Relaxed structures: Al0.5625Ga0.4375N/Al0.125Ga0.875N on GaN(10−10)

Each layer is strained to the substrate's lattice, and an alloy is one quasirandom cell.

A superlattice of the two layers (Al22Ga42N64), relaxed in r2SCAN:
128
Lattice="10.362 0 0 0 6.364 0 0 0 21.7052" pbc="T T T"
N 0.633 1.598 0.938
Al 3.867 1.6 0.908
N 5.777 1.631 0.933
Al 9.072 1.6 0.894
N 5.844 4.734 0.933
N 0.699 4.768 0.938
Ga 3.872 4.765 0.908
Ga 9.074 4.764 0.894
N 8.435 0.037 1.745
N 8.375 3.144 1.75
Al 1.296 0.009 1.776
N 3.221 0.038 1.794
Ga 6.466 0.009 1.796
N 3.214 3.144 1.811
Al 1.298 3.174 1.785
Al 6.459 3.173 1.807
N 0.653 3.184 3.555
Al 3.897 3.183 3.581
N 5.827 3.183 3.602
Ga 9.041 3.183 3.583
N 0.665 6.362 3.553
Al 3.887 6.362 3.578
N 5.806 6.362 3.637
Ga 9.053 6.362 3.587
N 3.29 1.592 4.425
Ga 1.315 1.593 4.469
Al 6.44 1.59 4.476
N 8.355 1.589 4.465
Ga 1.314 4.771 4.474
N 3.301 4.771 4.461
Al 6.439 4.774 4.483
N 8.367 4.774 4.502
N 0.693 1.59 6.32
Ga 3.879 1.588 6.285
N 5.855 1.556 6.273
Ga 9.061 1.584 6.274
N 0.627 4.775 6.313
Al 3.876 4.775 6.271
N 5.791 4.808 6.266
Al 9.058 4.779 6.262
N 8.434 3.222 7.128
N 8.373 6.321 7.125
Al 1.292 3.193 7.161
N 3.222 3.224 7.17
Ga 6.465 3.191 7.161
N 3.215 6.321 7.168
Al 1.294 6.353 7.156
Al 6.455 6.353 7.159
N 0.663 3.183 8.941
N 0.65 6.362 8.924
Al 3.895 6.357 8.941
Al 3.886 3.187 8.953
N 5.804 3.182 9.007
Ga 9.054 3.187 8.967
N 5.823 6.361 8.954
Ga 9.042 6.358 8.953
Ga 1.313 1.582 9.844
N 3.289 1.584 9.792
Al 6.44 1.584 9.836
N 8.356 1.589 9.843
N 3.287 4.779 9.807
Al 6.44 4.778 9.842
Ga 1.314 4.78 9.852
N 8.353 4.773 9.858
N 5.845 1.584 11.625
N 5.843 4.779 11.629
N 0.677 1.549 11.687
Ga 3.885 1.579 11.659
Ga 9.066 1.584 11.661
N 0.675 4.815 11.692
Ga 3.886 4.785 11.668
Ga 9.067 4.779 11.668
Al 1.303 0 12.585
N 3.21 0.001 12.616
Ga 6.468 0 12.569
N 8.421 0.001 12.583
Ga 1.293 3.181 12.571
N 3.248 3.18 12.562
Ga 6.476 3.181 12.55
N 8.437 3.18 12.573
N 0.677 0 14.369
Al 3.873 0 14.396
N 5.775 0 14.392
Ga 9.081 0 14.403
N 0.662 3.182 14.408
Ga 3.888 3.182 14.399
N 5.842 3.182 14.389
Ga 9.067 3.182 14.406
Ga 1.309 1.588 15.314
N 3.268 1.557 15.29
Ga 6.468 1.583 15.302
N 8.427 1.586 15.312
Ga 1.309 4.776 15.315
N 3.268 4.807 15.293
Ga 6.468 4.781 15.304
N 8.428 4.778 15.315
Ga 3.88 1.597 17.143
N 5.833 1.592 17.139
Ga 9.08 1.595 17.14
Ga 3.879 4.767 17.149
N 5.833 4.773 17.142
Ga 9.079 4.769 17.147
N 0.683 1.628 17.162
N 0.683 4.736 17.165
Ga 1.298 0.002 18.055
N 3.248 0.003 18.059
Ga 6.479 0.002 18.054
N 8.438 0.004 18.051
Al 1.307 3.181 18.052
N 3.211 3.179 18.092
Ga 6.47 3.181 18.056
N 8.422 3.179 18.051
N 0.678 3.18 19.834
N 0.664 0.005 19.893
Ga 3.888 0.009 19.894
N 5.845 0.005 19.894
Ga 9.066 0.009 19.888
Al 3.874 3.176 19.874
N 5.777 3.179 19.875
Ga 9.08 3.176 19.875
Ga 1.309 1.602 20.797
N 3.278 1.633 20.813
Ga 6.468 1.607 20.806
N 8.44 1.599 20.825
N 3.27 4.736 20.76
Ga 1.309 4.765 20.783
Ga 6.467 4.76 20.791
N 8.428 4.767 20.771
